Relaxed crystal structures

TaVN3 (Pnma), relaxed in r2SCAN:
{"group": "Pnma", "cell": {"a": 8.061, "b": 2.918, "c": 7.715}, "sites": [["V", "4c", 0.9792, 0.25, 0.3151], ["Ta", "4c", 0.3004, 0.25, 0.4983], ["N", "4c", 0.0409, 0.25, 0.8682], ["N", "4c", 0.8873, 0.25, 0.5522], ["N", "4c", 0.2303, 0.25, 0.2007]]}

LaPrNiN2 (Pnma), relaxed in r2SCAN:
{"group": "Pnma", "cell": {"a": 7.46, "b": 3.726, "c": 12.057}, "sites": [["La", "4c", 0.125, 0.25, 0.6044], ["Pr", "4c", 0.1247, 0.25, 0.8978], ["Ni", "4c", 0.1252, 0.25, 0.2503], ["N", "4c", 0.1274, 0.25, 0.405], ["N", "4c", 0.123, 0.25, 0.0962]]}

CaLaCoN2 (Pnma), relaxed in r2SCAN:
{"group": "Pnma", "cell": {"a": 7.339, "b": 3.713, "c": 12.145}, "sites": [["La", "4c", 0.1307, 0.25, 0.6049], ["Ca", "4c", 0.1221, 0.25, 0.904], ["Co", "4c", 0.1236, 0.25, 0.2534], ["N", "4c", 0.1247, 0.25, 0.4031], ["N", "4c", 0.1233, 0.25, 0.1055]]}

LaPrFeN2 (Pnma), relaxed in r2SCAN:
{"group": "Pnma", "cell": {"a": 7.517, "b": 3.755, "c": 12.273}, "sites": [["La", "4c", 0.1258, 0.25, 0.6033], ["Pr", "4c", 0.1239, 0.25, 0.8965], ["Fe", "4c", 0.1252, 0.25, 0.2498], ["N", "4c", 0.1271, 0.25, 0.4021], ["N", "4c", 0.1236, 0.25, 0.0972]]}

CaLaNiN2 (Pnma), relaxed in r2SCAN:
{"group": "Pnma", "cell": {"a": 7.254, "b": 3.731, "c": 12.106}, "sites": [["La", "4c", 0.1299, 0.25, 0.6041], ["Ca", "4c", 0.1232, 0.25, 0.9051], ["Ni", "4c", 0.1223, 0.25, 0.2542], ["N", "4c", 0.1248, 0.25, 0.4051], ["N", "4c", 0.1209, 0.25, 0.1061]]}
